Relaxed surfaces of TaMoB2 (Amm2)

Miller indices refer to the conventional cell with roughly a = 3.1 Å, b = 3.2 Å, c = 8.6 Å. A slab's termination, or an adsorbate's site, needn't be the most stable one. Unless it was free, the lattice is the bulk crystal's, which may come from another functional.

A (111) slab (14 B, 7 Mo and 7 Ta atoms), relaxed in r2SCAN with the first 12 atoms held:
28
Lattice="4.4852 0 0 -1.1592 4.4228 0 0 0 28.7342" pbc="T T F"
B 3.554 3.208 11.786
Ta 1.311 3.928 11.975
Mo 0.228 1.237 12.429
B 2.47 1.936 12.612
B 1.387 2.64 13.954
Ta -0.856 3.36 14.143
Mo 2.546 0.669 14.597
B 0.304 1.368 14.78
B 3.705 2.072 16.123
Ta 1.463 2.792 16.311
Mo 0.38 0.101 16.765
B 2.622 0.8 16.948
B 0.112 0.004 7.486
Ta 2.338 0.655 7.704
B 2.37 3.087 7.995
Mo 0.12 2.415 8.168
B 1.249 3.795 9.611
Ta 0.151 0.087 9.828
Mo 2.389 1.811 10.235
B 0.158 2.507 10.428
B 1.52 1.498 18.318
Ta 3.764 2.224 18.527
Mo 1.527 3.965 18.873
B 0.452 0.219 19.083
Ta 1.548 1.658 20.649
B 3.779 0.988 20.924
Mo -0.691 3.431 20.923
B 1.559 4.027 21.197

A (001) slab (8 B, 4 Mo and 4 Ta atoms), relaxed in r2SCAN with the first 8 atoms held:
16
Lattice="3.1174 0 0 0 3.2247 0 0 0 30.2238" pbc="T T F"
Mo 1.559 1.612 11.728
B 0 0 12.451
B 1.559 0 13.472
Ta 0 1.612 14.217
Mo 1.559 0 16.007
B 0 1.612 16.729
B 1.559 1.612 17.751
Ta 0 0 18.495
Mo 1.559 0 7.563
B 0 1.612 8.122
B 1.559 1.612 9.128
Ta 0 0 9.924
Mo 1.559 1.612 20.281
B 0 0 21.038
B 1.559 0 22.033
Ta 0 1.612 22.741

A (013) slab (14 B, 7 Mo and 7 Ta atoms), relaxed in r2SCAN with the first 12 atoms held:
28
Lattice="3.1174 0 0 0 6.4578 0 0 0 28.4841" pbc="T T F"
B 0 2.338 11.723
Ta 0 6.418 11.978
Mo 1.559 4.024 12.25
B 1.559 1.662 12.488
B 0 4.754 13.859
Ta 0 2.376 14.114
Mo 1.559 6.44 14.387
B 1.559 4.077 14.625
B 0 0.711 15.996
Ta 0 4.791 16.251
Mo 1.559 2.397 16.523
B 1.559 0.035 16.761
B 1.559 3.447 7.547
B 0 4.088 7.452
Ta 0 1.75 7.814
Mo 1.559 5.724 8.041
B 0 6.413 9.569
Ta 0 4.009 9.818
Mo 1.559 1.617 10.142
B 1.559 5.714 10.309
B 0 3.163 18.141
Ta 0 0.751 18.42
Mo 1.559 4.804 18.608
B 1.559 2.476 18.914
Ta 0 3.189 20.516
Mo 1.559 0.723 20.602
B 0 5.55 20.67
B 1.559 4.902 20.955

A (015) slab (14 B, 7 Mo and 7 Ta atoms), relaxed in r2SCAN with the first 12 atoms held:
28
Lattice="3.1174 0 0 0 9.1268 0 0 0 24.7956" pbc="T T F"
Ta 0 5.111 10.473
B 1.559 6.884 10.571
B 0 1.085 11.181
Mo 1.559 2.848 11.299
Ta 0 7.959 11.985
B 1.559 0.606 12.083
B 0 3.933 12.693
Mo 1.559 5.696 12.811
Ta 0 1.681 13.497
B 1.559 3.454 13.595
B 0 6.782 14.204
Mo 1.559 8.544 14.322
Ta 0 8.599 7.528
B 1.559 1.019 7.742
B 0 4.605 8.198
Mo 1.559 6.336 8.355
B 1.559 4.051 8.727
Ta 0 2.286 8.84
B 0 7.383 9.666
Mo 1.559 9.117 9.838
Ta 0 4.55 14.978
B 1.559 6.306 15.132
Mo 1.559 2.237 15.864
B 0 0.524 15.967
Ta 0 7.351 16.526
B 1.559 0.018 16.55
B 0 3.413 17.021
Mo 1.559 4.942 17.179
